Relaxed structures from a DFT study of an adlayer of atomic I on Al-terminated γ-TiAl(110)

They can include metastable forms and reference structures, such as a clean host or a free molecule. Learned potentials proposed many of the starting structures, and made any amorphous part.

A slab (Al48I6Ti36), relaxed in rev-vdW-DF2 with the first 48 atoms held:
90
Lattice="12.1905 0 0 -4.0635 11.2331 0 0 0 25" pbc="T T F"
Al 0 1.404 6
Al 4.064 1.404 6
Al 8.127 1.404 6
Al 0 4.212 6
Al 4.064 4.212 6
Al 8.127 4.212 6
Al 0 7.021 6
Al 4.064 7.021 6
Al 8.127 7.021 6
Al 0 9.829 6
Al 4.064 9.829 6
Al 8.127 9.829 6
Ti 2.032 0 7.404
Ti 6.095 0 7.404
Ti 10.159 0 7.404
Ti 2.032 2.808 7.404
Ti 6.095 2.808 7.404
Ti 10.159 2.808 7.404
Ti -2.032 5.617 7.404
Ti 2.032 5.617 7.404
Ti 6.095 5.617 7.404
Ti -2.032 8.425 7.404
Ti 2.032 8.425 7.404
Ti 6.095 8.425 7.404
Al 0 1.404 8.808
Al 4.064 1.404 8.808
Al 8.127 1.404 8.808
Al 0 4.212 8.808
Al 4.064 4.212 8.808
Al 8.127 4.212 8.808
Al 0 7.021 8.808
Al 4.064 7.021 8.808
Al 8.127 7.021 8.808
Al 0 9.829 8.808
Al 4.064 9.829 8.808
Al 8.127 9.829 8.808
Ti 2.032 0 10.212
Ti 6.095 0 10.212
Ti 10.159 0 10.212
Ti 2.032 2.808 10.212
Ti 6.095 2.808 10.212
Ti 10.159 2.808 10.212
Ti -2.032 5.617 10.212
Ti 2.032 5.617 10.212
Ti 6.095 5.617 10.212
Ti -2.032 8.425 10.212
Ti 2.032 8.425 10.212
Ti 6.095 8.425 10.212
Al -0.001 1.407 11.617
Al 4.065 1.377 11.592
Al 8.124 1.432 11.636
Al 4.061 4.215 11.595
Al -0.005 6.998 11.628
Al 4.07 7.047 11.603
Al 8.118 7.013 11.636
Al -0.006 9.803 11.609
Al 8.121 9.823 11.629
Al 4.074 9.858 11.612
Al 0.002 4.211 11.677
Al 8.123 4.209 11.677
Ti 10.153 0.08 13.05
Ti 2.073 2.76 12.978
Ti 6.056 2.808 13.006
Ti 2.107 5.648 13.017
Ti 6.034 5.642 12.983
Ti -2.066 8.33 13.044
Ti 2.082 8.437 12.977
Ti 6.069 8.467 13.034
Ti -1.973 11.18 12.969
Ti 1.977 11.231 12.982
Ti 10.174 2.816 13.118
Ti 10.135 5.588 13.141
Al 4.059 1.35 14.419
Al 0.147 1.401 14.405
Al 4.067 4.236 14.448
Al 0.125 6.989 14.401
Al 8.008 7.008 14.37
Al 4.065 7.051 14.354
Al 0.019 9.819 14.408
Al 4.03 9.84 14.438
Al 8.137 9.777 14.435
Al 7.976 1.49 14.459
Al 0.469 4.2 14.481
Al 7.135 4.24 14.991
I 10.257 4.186 15.683
I 0.145 0.023 16.8
I 7.987 0.034 16.82
I 3.757 2.753 16.804
I -0.03 8.355 16.805
I 7.12 5.003 17.467

A slab (Al48I6Ti36), relaxed in rev-vdW-DF2 with the first 48 atoms held:
90
Lattice="12.1905 0 0 -4.0635 11.2331 0 0 0 25" pbc="T T F"
Al 0 1.404 6
Al 4.064 1.404 6
Al 8.127 1.404 6
Al 0 4.212 6
Al 4.064 4.212 6
Al 8.127 4.212 6
Al 0 7.021 6
Al 4.064 7.021 6
Al 8.127 7.021 6
Al 0 9.829 6
Al 4.064 9.829 6
Al 8.127 9.829 6
Ti 2.032 0 7.404
Ti 6.095 0 7.404
Ti 10.159 0 7.404
Ti 2.032 2.808 7.404
Ti 6.095 2.808 7.404
Ti 10.159 2.808 7.404
Ti -2.032 5.617 7.404
Ti 2.032 5.617 7.404
Ti 6.095 5.617 7.404
Ti -2.032 8.425 7.404
Ti 2.032 8.425 7.404
Ti 6.095 8.425 7.404
Al 0 1.404 8.808
Al 4.064 1.404 8.808
Al 8.127 1.404 8.808
Al 0 4.212 8.808
Al 4.064 4.212 8.808
Al 8.127 4.212 8.808
Al 0 7.021 8.808
Al 4.064 7.021 8.808
Al 8.127 7.021 8.808
Al 0 9.829 8.808
Al 4.064 9.829 8.808
Al 8.127 9.829 8.808
Ti 2.032 0 10.212
Ti 6.095 0 10.212
Ti 10.159 0 10.212
Ti 2.032 2.808 10.212
Ti 6.095 2.808 10.212
Ti 10.159 2.808 10.212
Ti -2.032 5.617 10.212
Ti 2.032 5.617 10.212
Ti 6.095 5.617 10.212
Ti -2.032 8.425 10.212
Ti 2.032 8.425 10.212
Ti 6.095 8.425 10.212
Al 0 1.398 11.616
Al 4.063 1.398 11.616
Al 8.127 1.398 11.616
Al 0 4.219 11.616
Al 4.064 4.219 11.616
Al 8.127 4.219 11.616
Al 0 7.014 11.616
Al 4.063 7.014 11.616
Al 8.127 7.014 11.616
Al 0 9.835 11.616
Al 4.064 9.835 11.616
Al 8.127 9.835 11.616
Ti 2.032 0 13.032
Ti 6.095 0 13.031
Ti 10.159 0 13.031
Ti 2.032 2.808 12.997
Ti 6.095 2.808 12.997
Ti 10.158 2.808 12.997
Ti -2.032 5.617 13.032
Ti 2.032 5.617 13.032
Ti 6.095 5.617 13.031
Ti -2.032 8.425 12.997
Ti 2.032 8.425 12.997
Ti 6.095 8.425 12.997
Al 0 1.37 14.433
Al 4.063 1.37 14.433
Al 8.126 1.37 14.433
Al 0.001 4.247 14.433
Al 4.064 4.247 14.433
Al 8.127 4.247 14.433
Al 0 6.987 14.433
Al 4.063 6.987 14.433
Al 8.126 6.986 14.433
Al 0.001 9.863 14.433
Al 4.064 9.863 14.433
Al 8.127 9.863 14.433
I -0.001 2.809 16.798
I 4.062 2.808 16.798
I 8.126 2.808 16.798
I 0.001 8.425 16.798
I 4.065 8.425 16.798
I 8.128 8.425 16.798

A slab (Al48I6Ti36), relaxed in rev-vdW-DF2 with the first 48 atoms held:
90
Lattice="12.1905 0 0 -4.0635 11.2331 0 0 0 25" pbc="T T F"
Al 0 1.404 6
Al 4.064 1.404 6
Al 8.127 1.404 6
Al 0 4.212 6
Al 4.064 4.212 6
Al 8.127 4.212 6
Al 0 7.021 6
Al 4.064 7.021 6
Al 8.127 7.021 6
Al 0 9.829 6
Al 4.064 9.829 6
Al 8.127 9.829 6
Ti 2.032 0 7.404
Ti 6.095 0 7.404
Ti 10.159 0 7.404
Ti 2.032 2.808 7.404
Ti 6.095 2.808 7.404
Ti 10.159 2.808 7.404
Ti -2.032 5.617 7.404
Ti 2.032 5.617 7.404
Ti 6.095 5.617 7.404
Ti -2.032 8.425 7.404
Ti 2.032 8.425 7.404
Ti 6.095 8.425 7.404
Al 0 1.404 8.808
Al 4.064 1.404 8.808
Al 8.127 1.404 8.808
Al 0 4.212 8.808
Al 4.064 4.212 8.808
Al 8.127 4.212 8.808
Al 0 7.021 8.808
Al 4.064 7.021 8.808
Al 8.127 7.021 8.808
Al 0 9.829 8.808
Al 4.064 9.829 8.808
Al 8.127 9.829 8.808
Ti 2.032 0 10.212
Ti 6.095 0 10.212
Ti 10.159 0 10.212
Ti 2.032 2.808 10.212
Ti 6.095 2.808 10.212
Ti 10.159 2.808 10.212
Ti -2.032 5.617 10.212
Ti 2.032 5.617 10.212
Ti 6.095 5.617 10.212
Ti -2.032 8.425 10.212
Ti 2.032 8.425 10.212
Ti 6.095 8.425 10.212
Al -0.003 1.41 11.617
Al 4.065 1.377 11.599
Al 8.123 1.426 11.647
Al 4.063 4.215 11.597
Al -0.005 7 11.627
Al 4.072 7.038 11.59
Al 8.116 7.011 11.632
Al -0.004 9.804 11.61
Al 8.121 9.817 11.622
Al 4.072 9.869 11.612
Al -0.001 4.216 11.676
Al 8.125 4.208 11.675
Ti 6.052 0.003 13.039
Ti 2.063 2.765 12.969
Ti 6.058 2.801 13.013
Ti 2.119 5.648 13.021
Ti 6.034 5.63 12.986
Ti -2.073 8.328 13.047
Ti 2.076 8.447 12.965
Ti 6.086 8.464 12.988
Ti -1.995 11.173 12.959
Ti 10.149 0.081 13.06
Ti 10.183 2.82 13.119
Ti 10.129 5.589 13.137
Al 4.021 1.347 14.417
Al 0.169 1.398 14.408
Al 8.021 1.455 14.383
Al 4.063 4.228 14.446
Al 0.149 6.985 14.397
Al 4.066 7.018 14.429
Al 7.989 7.008 14.366
Al 0.012 9.823 14.414
Al 8.137 9.776 14.424
Al 4.042 9.924 14.437
Al 0.472 4.203 14.476
Al 7.146 4.256 14.998
I 10.274 4.21 15.691
I 12.16 0.036 16.807
I 3.722 2.746 16.8
I -0.17 8.35 16.783
I 4.209 8.451 16.786
I 7.124 4.915 17.497

A slab (Al48I7Ti36), relaxed in rev-vdW-DF2 with the first 48 atoms held:
91
Lattice="12.1905 0 0 -4.0635 11.2331 0 0 0 25" pbc="T T F"
Al 0 1.404 6
Al 4.064 1.404 6
Al 8.127 1.404 6
Al 0 4.212 6
Al 4.064 4.212 6
Al 8.127 4.212 6
Al 0 7.021 6
Al 4.064 7.021 6
Al 8.127 7.021 6
Al 0 9.829 6
Al 4.064 9.829 6
Al 8.127 9.829 6
Ti 2.032 0 7.404
Ti 6.095 0 7.404
Ti 10.159 0 7.404
Ti 2.032 2.808 7.404
Ti 6.095 2.808 7.404
Ti 10.159 2.808 7.404
Ti -2.032 5.617 7.404
Ti 2.032 5.617 7.404
Ti 6.095 5.617 7.404
Ti -2.032 8.425 7.404
Ti 2.032 8.425 7.404
Ti 6.095 8.425 7.404
Al 0 1.404 8.808
Al 4.064 1.404 8.808
Al 8.127 1.404 8.808
Al 0 4.212 8.808
Al 4.064 4.212 8.808
Al 8.127 4.212 8.808
Al 0 7.021 8.808
Al 4.064 7.021 8.808
Al 8.127 7.021 8.808
Al 0 9.829 8.808
Al 4.064 9.829 8.808
Al 8.127 9.829 8.808
Ti 2.032 0 10.212
Ti 6.095 0 10.212
Ti 10.159 0 10.212
Ti 2.032 2.808 10.212
Ti 6.095 2.808 10.212
Ti 10.159 2.808 10.212
Ti -2.032 5.617 10.212
Ti 2.032 5.617 10.212
Ti 6.095 5.617 10.212
Ti -2.032 8.425 10.212
Ti 2.032 8.425 10.212
Ti 6.095 8.425 10.212
Al -0.005 1.406 11.627
Al 4.073 1.376 11.601
Al 8.125 1.427 11.64
Al 4.064 4.206 11.593
Al -0.012 6.998 11.632
Al 4.068 7.038 11.581
Al 8.121 7.025 11.631
Al -0.003 9.805 11.613
Al 8.124 9.829 11.633
Al 4.069 9.862 11.599
Al -0.004 4.21 11.688
Al 8.126 4.214 11.657
Ti 6.03 5.644 12.935
Ti 2.075 2.754 12.986
Ti 6.094 2.792 12.996
Ti 2.126 5.641 13.014
Ti 2.069 8.438 12.954
Ti 6.079 8.475 12.971
Ti -1.966 11.183 12.985
Ti 2.017 11.231 13.02
Ti 10.109 0.088 13.066
Ti 10.149 2.818 13.114
Ti 10.109 5.592 13.137
Ti -2.081 8.337 13.063
Al 0.121 1.407 14.409
Al 4.089 1.356 14.431
Al 4.097 4.234 14.427
Al 0.153 6.978 14.395
Al 4.092 7.011 14.417
Al 7.965 7.025 14.43
Al 0.047 9.828 14.417
Al 8.114 9.784 14.426
Al 4.028 9.887 14.431
Al 0.483 4.201 14.483
Al 7.936 1.434 14.626
Al 7.247 4.243 14.884
I 10.269 4.191 15.665
I 0.058 0.007 16.795
I 3.898 2.85 16.807
I -0.217 8.338 16.767
I 4.098 8.421 16.767
I 7.251 5.713 17.116
I 7.979 1.344 17.241

A slab (Al48I7Ti36), relaxed in rev-vdW-DF2 with the first 48 atoms held:
91
Lattice="12.1905 0 0 -4.0635 11.2331 0 0 0 25" pbc="T T F"
Al 0 1.404 6
Al 4.064 1.404 6
Al 8.127 1.404 6
Al 0 4.212 6
Al 4.064 4.212 6
Al 8.127 4.212 6
Al 0 7.021 6
Al 4.064 7.021 6
Al 8.127 7.021 6
Al 0 9.829 6
Al 4.064 9.829 6
Al 8.127 9.829 6
Ti 2.032 0 7.404
Ti 6.095 0 7.404
Ti 10.159 0 7.404
Ti 2.032 2.808 7.404
Ti 6.095 2.808 7.404
Ti 10.159 2.808 7.404
Ti -2.032 5.617 7.404
Ti 2.032 5.617 7.404
Ti 6.095 5.617 7.404
Ti -2.032 8.425 7.404
Ti 2.032 8.425 7.404
Ti 6.095 8.425 7.404
Al 0 1.404 8.808
Al 4.064 1.404 8.808
Al 8.127 1.404 8.808
Al 0 4.212 8.808
Al 4.064 4.212 8.808
Al 8.127 4.212 8.808
Al 0 7.021 8.808
Al 4.064 7.021 8.808
Al 8.127 7.021 8.808
Al 0 9.829 8.808
Al 4.064 9.829 8.808
Al 8.127 9.829 8.808
Ti 2.032 0 10.212
Ti 6.095 0 10.212
Ti 10.159 0 10.212
Ti 2.032 2.808 10.212
Ti 6.095 2.808 10.212
Ti 10.159 2.808 10.212
Ti -2.032 5.617 10.212
Ti 2.032 5.617 10.212
Ti 6.095 5.617 10.212
Ti -2.032 8.425 10.212
Ti 2.032 8.425 10.212
Ti 6.095 8.425 10.212
Al -0.005 1.406 11.627
Al 4.073 1.376 11.602
Al 8.126 1.427 11.639
Al 4.063 4.206 11.593
Al -0.012 6.998 11.632
Al 4.067 7.038 11.581
Al 8.121 7.026 11.63
Al -0.003 9.805 11.613
Al 8.124 9.829 11.633
Al 4.069 9.862 11.599
Al -0.004 4.21 11.688
Al 8.127 4.214 11.657
Ti 6.03 5.643 12.936
Ti 2.075 2.753 12.987
Ti 6.095 2.792 12.995
Ti 2.125 5.641 13.016
Ti 2.07 8.438 12.955
Ti 6.079 8.474 12.971
Ti -1.966 11.183 12.986
Ti 2.018 11.231 13.02
Ti 10.109 0.088 13.066
Ti 10.15 2.818 13.113
Ti 10.111 5.592 13.137
Ti -2.081 8.337 13.063
Al 0.12 1.406 14.409
Al 4.09 1.355 14.431
Al 4.097 4.235 14.427
Al 0.152 6.979 14.395
Al 4.093 7.012 14.418
Al 7.966 7.023 14.43
Al 0.047 9.828 14.417
Al 8.114 9.783 14.426
Al 4.03 9.888 14.432
Al 0.481 4.201 14.481
Al 7.941 1.435 14.625
Al 7.251 4.244 14.882
I 10.268 4.191 15.665
I 0.056 0.007 16.795
I 3.898 2.852 16.806
I -0.219 8.337 16.767
I 4.097 8.421 16.768
I 7.249 5.715 17.114
I 7.976 1.35 17.241

A slab (Al48I7Ti36), relaxed in rev-vdW-DF2 with the first 48 atoms held:
91
Lattice="12.1905 0 0 -4.0635 11.2331 0 0 0 25" pbc="T T F"
Al 0 1.404 6
Al 4.064 1.404 6
Al 8.127 1.404 6
Al 0 4.212 6
Al 4.064 4.212 6
Al 8.127 4.212 6
Al 0 7.021 6
Al 4.064 7.021 6
Al 8.127 7.021 6
Al 0 9.829 6
Al 4.064 9.829 6
Al 8.127 9.829 6
Ti 2.032 0 7.404
Ti 6.095 0 7.404
Ti 10.159 0 7.404
Ti 2.032 2.808 7.404
Ti 6.095 2.808 7.404
Ti 10.159 2.808 7.404
Ti -2.032 5.617 7.404
Ti 2.032 5.617 7.404
Ti 6.095 5.617 7.404
Ti -2.032 8.425 7.404
Ti 2.032 8.425 7.404
Ti 6.095 8.425 7.404
Al 0 1.404 8.808
Al 4.064 1.404 8.808
Al 8.127 1.404 8.808
Al 0 4.212 8.808
Al 4.064 4.212 8.808
Al 8.127 4.212 8.808
Al 0 7.021 8.808
Al 4.064 7.021 8.808
Al 8.127 7.021 8.808
Al 0 9.829 8.808
Al 4.064 9.829 8.808
Al 8.127 9.829 8.808
Ti 2.032 0 10.212
Ti 6.095 0 10.212
Ti 10.159 0 10.212
Ti 2.032 2.808 10.212
Ti 6.095 2.808 10.212
Ti 10.159 2.808 10.212
Ti -2.032 5.617 10.212
Ti 2.032 5.617 10.212
Ti 6.095 5.617 10.212
Ti -2.032 8.425 10.212
Ti 2.032 8.425 10.212
Ti 6.095 8.425 10.212
Al 0.014 1.448 11.607
Al 4.06 1.398 11.609
Al 8.13 1.369 11.608
Al 8.148 4.169 11.616
Al 4.067 4.252 11.639
Al -0.031 7.005 11.635
Al 8.151 7.013 11.576
Al -0.022 9.821 11.618
Al 4.06 9.807 11.643
Al 8.148 9.855 11.578
Al -0.017 4.226 11.653
Al 4.067 7.037 11.728
Ti 2.046 0.026 12.953
Ti 10.239 0.057 12.992
Ti 6.124 2.733 12.958
Ti 2.051 2.879 13.028
Ti 6.206 5.627 12.955
Ti -2.127 8.395 12.981
Ti 6.229 8.467 12.96
Ti 1.946 11.136 13.033
Ti 10.15 2.791 13.133
Ti 10.072 5.572 13.115
Ti 1.951 5.691 13.139
Ti 1.918 8.409 13.112
Al 0.11 1.425 14.423
Al 4.052 1.362 14.399
Al 8.068 1.354 14.388
Al 0.161 4.209 14.401
Al 7.838 4.159 14.386
Al 4.255 4.379 14.378
Al 4.229 9.69 14.37
Al -0.117 9.833 14.446
Al 8.192 9.848 14.4
Al -0.27 7.049 14.468
Al 8.095 7.049 14.458
Al 5.306 7.026 15.021
I 2.571 7.077 15.622
I 10.082 4.13 16.032
I 4.067 2.945 16.728
I 3.865 11.116 16.731
I 0.064 0.067 16.816
I -0.747 8.425 16.875
I 6.945 6.995 17.186

A slab (Al48I8Ti36), relaxed in rev-vdW-DF2 with the first 48 atoms held:
92
Lattice="12.1905 0 0 -4.0635 11.2331 0 0 0 25" pbc="T T F"
Al 0 1.404 6
Al 4.064 1.404 6
Al 8.127 1.404 6
Al 0 4.212 6
Al 4.064 4.212 6
Al 8.127 4.212 6
Al 0 7.021 6
Al 4.064 7.021 6
Al 8.127 7.021 6
Al 0 9.829 6
Al 4.064 9.829 6
Al 8.127 9.829 6
Ti 2.032 0 7.404
Ti 6.095 0 7.404
Ti 10.159 0 7.404
Ti 2.032 2.808 7.404
Ti 6.095 2.808 7.404
Ti 10.159 2.808 7.404
Ti -2.032 5.617 7.404
Ti 2.032 5.617 7.404
Ti 6.095 5.617 7.404
Ti -2.032 8.425 7.404
Ti 2.032 8.425 7.404
Ti 6.095 8.425 7.404
Al 0 1.404 8.808
Al 4.064 1.404 8.808
Al 8.127 1.404 8.808
Al 0 4.212 8.808
Al 4.064 4.212 8.808
Al 8.127 4.212 8.808
Al 0 7.021 8.808
Al 4.064 7.021 8.808
Al 8.127 7.021 8.808
Al 0 9.829 8.808
Al 4.064 9.829 8.808
Al 8.127 9.829 8.808
Ti 2.032 0 10.212
Ti 6.095 0 10.212
Ti 10.159 0 10.212
Ti 2.032 2.808 10.212
Ti 6.095 2.808 10.212
Ti 10.159 2.808 10.212
Ti -2.032 5.617 10.212
Ti 2.032 5.617 10.212
Ti 6.095 5.617 10.212
Ti -2.032 8.425 10.212
Ti 2.032 8.425 10.212
Ti 6.095 8.425 10.212
Al 0.021 1.401 11.603
Al 4.074 1.362 11.61
Al 0.009 4.223 11.637
Al 4.058 4.233 11.583
Al -0.006 6.993 11.591
Al 8.113 6.989 11.607
Al 4.057 7.096 11.606
Al -0.007 9.831 11.627
Al 8.122 9.813 11.641
Al 8.111 1.389 11.689
Al 8.117 4.18 11.709
Al 4.059 9.882 11.73
Ti 2.049 2.795 12.927
Ti 5.998 2.801 12.994
Ti 2.089 5.69 12.988
Ti 5.993 5.699 12.977
Ti -2.054 8.287 12.998
Ti 1.953 8.435 13.001
Ti 6.104 8.471 13.043
Ti -2.024 11.218 12.972
Ti 10.266 0.095 13.088
Ti 10.318 2.764 13.101
Ti 10.151 5.551 13.099
Ti 1.943 11.199 13.281
Al 0.036 6.991 14.282
Al 8.068 6.959 14.316
Al 3.905 1.401 14.433
Al 8.083 1.69 14.366
Al 0.457 4.22 14.441
Al 4.031 4.278 14.409
Al 4.042 7.067 14.408
Al -0.219 9.773 14.441
Al 8.52 9.782 14.46
Al 0.379 1.39 14.617
Al 7.032 4.299 14.999
I 6.056 9.87 15.506
I 10.23 4.167 15.617
Al 2.14 8.839 15.561
I 6.962 0.236 16.39
I 3.889 2.903 16.789
I 0.228 1.262 17.236
I 3.612 7.355 17.244
I -0.108 9.136 17.184
I 7.179 5.208 17.436

A slab (Al48I8Ti36), relaxed in rev-vdW-DF2 with the first 48 atoms held:
92
Lattice="12.1905 0 0 -4.0635 11.2331 0 0 0 25" pbc="T T F"
Al 0 1.404 6
Al 4.064 1.404 6
Al 8.127 1.404 6
Al 0 4.212 6
Al 4.064 4.212 6
Al 8.127 4.212 6
Al 0 7.021 6
Al 4.064 7.021 6
Al 8.127 7.021 6
Al 0 9.829 6
Al 4.064 9.829 6
Al 8.127 9.829 6
Ti 2.032 0 7.404
Ti 6.095 0 7.404
Ti 10.159 0 7.404
Ti 2.032 2.808 7.404
Ti 6.095 2.808 7.404
Ti 10.159 2.808 7.404
Ti -2.032 5.617 7.404
Ti 2.032 5.617 7.404
Ti 6.095 5.617 7.404
Ti -2.032 8.425 7.404
Ti 2.032 8.425 7.404
Ti 6.095 8.425 7.404
Al 0 1.404 8.808
Al 4.064 1.404 8.808
Al 8.127 1.404 8.808
Al 0 4.212 8.808
Al 4.064 4.212 8.808
Al 8.127 4.212 8.808
Al 0 7.021 8.808
Al 4.064 7.021 8.808
Al 8.127 7.021 8.808
Al 0 9.829 8.808
Al 4.064 9.829 8.808
Al 8.127 9.829 8.808
Ti 2.032 0 10.212
Ti 6.095 0 10.212
Ti 10.159 0 10.212
Ti 2.032 2.808 10.212
Ti 6.095 2.808 10.212
Ti 10.159 2.808 10.212
Ti -2.032 5.617 10.212
Ti 2.032 5.617 10.212
Ti 6.095 5.617 10.212
Ti -2.032 8.425 10.212
Ti 2.032 8.425 10.212
Ti 6.095 8.425 10.212
Al 4.061 1.352 11.594
Al 8.126 1.384 11.589
Al 0.034 1.47 11.632
Al 4.077 4.228 11.594
Al 8.096 4.164 11.596
Al 4.072 7.044 11.637
Al 8.114 7.056 11.592
Al -0.023 9.764 11.64
Al 4.065 9.827 11.607
Al 8.157 9.845 11.61
Al -0.008 6.997 11.675
Al 0.011 4.258 11.769
Ti 6.072 2.702 12.925
Ti 6.077 5.622 12.928
Ti 6.11 8.493 12.933
Ti 10.205 0.115 12.97
Ti 2.156 2.851 13.044
Ti 1.991 11.138 12.979
Ti -1.984 11.226 12.968
Ti 10.11 2.831 13.072
Ti 9.87 5.582 13.056
Ti 2.081 8.37 13.11
Ti 2.244 5.658 13.238
Ti -2.109 8.318 13.223
Al -0.082 6.625 14.296
Al 4.097 1.355 14.425
Al 8.023 1.377 14.369
Al 0.156 1.536 14.403
Al 7.66 4.162 14.406
Al 4.258 9.817 14.39
Al 8.074 9.848 14.374
Al 0.028 9.854 14.359
Al 4.306 4.193 14.503
Al 7.94 7.031 14.451
Al 5.127 7.043 14.938
Al 1.174 4.1 15.188
I 10.091 4.22 15.604
I 2.594 7.304 15.793
I -1.087 8.253 16.349
I 0.075 0.009 16.728
I 4.646 2.768 16.849
I 3.916 11.196 16.775
I 6.811 6.96 17.122
I 0.939 4.141 17.751

A slab (Al48I8Ti36), relaxed in rev-vdW-DF2 with the first 48 atoms held:
92
Lattice="12.1905 0 0 -4.0635 11.2331 0 0 0 25" pbc="T T F"
Al 0 1.404 6
Al 4.064 1.404 6
Al 8.127 1.404 6
Al 0 4.212 6
Al 4.064 4.212 6
Al 8.127 4.212 6
Al 0 7.021 6
Al 4.064 7.021 6
Al 8.127 7.021 6
Al 0 9.829 6
Al 4.064 9.829 6
Al 8.127 9.829 6
Ti 2.032 0 7.404
Ti 6.095 0 7.404
Ti 10.159 0 7.404
Ti 2.032 2.808 7.404
Ti 6.095 2.808 7.404
Ti 10.159 2.808 7.404
Ti -2.032 5.617 7.404
Ti 2.032 5.617 7.404
Ti 6.095 5.617 7.404
Ti -2.032 8.425 7.404
Ti 2.032 8.425 7.404
Ti 6.095 8.425 7.404
Al 0 1.404 8.808
Al 4.064 1.404 8.808
Al 8.127 1.404 8.808
Al 0 4.212 8.808
Al 4.064 4.212 8.808
Al 8.127 4.212 8.808
Al 0 7.021 8.808
Al 4.064 7.021 8.808
Al 8.127 7.021 8.808
Al 0 9.829 8.808
Al 4.064 9.829 8.808
Al 8.127 9.829 8.808
Ti 2.032 0 10.212
Ti 6.095 0 10.212
Ti 10.159 0 10.212
Ti 2.032 2.808 10.212
Ti 6.095 2.808 10.212
Ti 10.159 2.808 10.212
Ti -2.032 5.617 10.212
Ti 2.032 5.617 10.212
Ti 6.095 5.617 10.212
Ti -2.032 8.425 10.212
Ti 2.032 8.425 10.212
Ti 6.095 8.425 10.212
Al 0.021 1.4 11.602
Al 4.074 1.362 11.611
Al 0.01 4.223 11.637
Al 4.057 4.233 11.583
Al -0.006 6.994 11.591
Al 8.113 6.989 11.607
Al 4.057 7.096 11.606
Al -0.008 9.831 11.629
Al 8.121 9.813 11.642
Al 8.11 1.389 11.69
Al 8.117 4.179 11.71
Al 4.059 9.883 11.731
Ti 2.048 2.794 12.927
Ti 5.996 2.803 12.993
Ti 2.09 5.69 12.988
Ti 5.992 5.698 12.978
Ti -2.054 8.288 12.998
Ti 1.953 8.435 12.999
Ti 6.103 8.471 13.043
Ti -2.027 11.218 12.974
Ti 10.267 0.096 13.088
Ti 10.323 2.764 13.1
Ti 10.151 5.552 13.098
Ti 1.945 11.197 13.293
Al 0.034 6.991 14.282
Al 8.067 6.958 14.317
Al 3.901 1.398 14.435
Al 8.088 1.701 14.366
Al 0.459 4.221 14.443
Al 4.03 4.277 14.408
Al 4.042 7.064 14.408
Al -0.219 9.775 14.445
Al 8.519 9.783 14.461
Al 0.379 1.391 14.621
Al 7.026 4.299 15.003
I 6.056 9.87 15.507
I 10.228 4.17 15.612
Al 2.137 8.828 15.559
I 6.955 0.239 16.373
I 3.892 2.904 16.791
I 0.221 1.272 17.238
I 3.618 7.353 17.244
I -0.104 9.142 17.187
I 7.182 5.231 17.432

A slab (Al48I8Ti36), relaxed in rev-vdW-DF2 with the first 48 atoms held:
92
Lattice="12.1905 0 0 -4.0635 11.2331 0 0 0 25" pbc="T T F"
Al 0 1.404 6
Al 4.064 1.404 6
Al 8.127 1.404 6
Al 0 4.212 6
Al 4.064 4.212 6
Al 8.127 4.212 6
Al 0 7.021 6
Al 4.064 7.021 6
Al 8.127 7.021 6
Al 0 9.829 6
Al 4.064 9.829 6
Al 8.127 9.829 6
Ti 2.032 0 7.404
Ti 6.095 0 7.404
Ti 10.159 0 7.404
Ti 2.032 2.808 7.404
Ti 6.095 2.808 7.404
Ti 10.159 2.808 7.404
Ti -2.032 5.617 7.404
Ti 2.032 5.617 7.404
Ti 6.095 5.617 7.404
Ti -2.032 8.425 7.404
Ti 2.032 8.425 7.404
Ti 6.095 8.425 7.404
Al 0 1.404 8.808
Al 4.064 1.404 8.808
Al 8.127 1.404 8.808
Al 0 4.212 8.808
Al 4.064 4.212 8.808
Al 8.127 4.212 8.808
Al 0 7.021 8.808
Al 4.064 7.021 8.808
Al 8.127 7.021 8.808
Al 0 9.829 8.808
Al 4.064 9.829 8.808
Al 8.127 9.829 8.808
Ti 2.032 0 10.212
Ti 6.095 0 10.212
Ti 10.159 0 10.212
Ti 2.032 2.808 10.212
Ti 6.095 2.808 10.212
Ti 10.159 2.808 10.212
Ti -2.032 5.617 10.212
Ti 2.032 5.617 10.212
Ti 6.095 5.617 10.212
Ti -2.032 8.425 10.212
Ti 2.032 8.425 10.212
Ti 6.095 8.425 10.212
Al 8.125 1.342 11.62
Al 0.022 1.446 11.566
Al 4.055 1.427 11.625
Al -0.007 4.248 11.607
Al 8.148 4.162 11.575
Al 8.156 6.987 11.555
Al -0.019 7.055 11.635
Al 8.145 9.84 11.55
Al 4.05 4.247 11.663
Al -0.008 9.837 11.664
Al 4.054 7.013 11.787
Al 4.067 9.783 11.76
Ti 1.987 0.071 12.94
Ti 10.215 2.803 12.928
Ti -2.136 8.423 12.928
Ti 10.284 0.018 12.956
Ti 6.151 2.724 13
Ti 1.931 2.924 13.031
Ti 6.271 5.559 12.968
Ti 10.127 5.599 12.982
Ti 6.29 8.377 12.973
Ti 1.936 11.18 13.129
Ti 1.828 5.705 13.154
Ti 1.932 8.418 13.283
Al 8.354 1.308 14.373
Al 0.009 1.442 14.409
Al 3.945 1.397 14.373
Al 8.238 4.182 14.395
Al 4.225 4.392 14.366
Al 8.187 9.823 14.423
Al 8.199 6.982 14.471
Al -0.432 7.052 14.541
Al -0.184 4.225 14.602
Al -0.559 9.849 14.586
Al 4.855 9.766 14.636
Al 5.378 6.971 15.057
I 2.603 6.652 15.679
I 2.402 10.198 15.744
I 8.066 2.672 16.723
I 3.844 2.88 16.672
I 8.064 11.194 16.804
I -0.787 8.454 16.993
I -0.257 4.204 17.211
I 7.018 6.893 17.206
